Relaxed crystal structures

CaAlSiO3N (Pnma), relaxed in r2SCAN:
{"group": "Pnma", "cell": {"a": 8.966, "b": 2.806, "c": 10.352}, "sites": [["Ca", "4c", 0.2461, 0.25, 0.1589], ["Al", "4c", 0.0663, 0.25, 0.3924], ["Si", "4c", 0.0752, 0.25, 0.9112], ["O", "4c", 0.0719, 0.25, 0.5757], ["O", "4c", 0.2972, 0.25, 0.847], ["N", "4c", 0.3842, 0.25, 0.5187], ["O", "4c", 0.4671, 0.25, 0.2926]]}

CaAlSiO3N (Pnma), relaxed in r2SCAN:
{"group": "Pnma", "cell": {"a": 8.76, "b": 2.841, "c": 10.347}, "sites": [["Ca", "4c", 0.2452, 0.25, 0.1563], ["Al", "4c", 0.0629, 0.25, 0.3887], ["Si", "4c", 0.0736, 0.25, 0.8876], ["O", "4c", 0.0771, 0.25, 0.5707], ["O", "4c", 0.2843, 0.25, 0.8552], ["O", "4c", 0.3912, 0.25, 0.5169], ["N", "4c", 0.4764, 0.25, 0.2899]]}

Li2CaH4 (Pnma), relaxed in r2SCAN:
{"group": "Pnma", "cell": {"a": 8.93, "b": 3.137, "c": 10.313}, "sites": [["Ca", "4c", 0.2467, 0.25, 0.1561], ["Li", "4c", 0.0714, 0.25, 0.3951], ["Li", "4c", 0.0702, 0.25, 0.8868], ["H", "4c", 0.0896, 0.25, 0.5761], ["H", "4c", 0.2814, 0.25, 0.8241], ["H", "4c", 0.375, 0.25, 0.5353], ["H", "4c", 0.4838, 0.25, 0.2778]]}
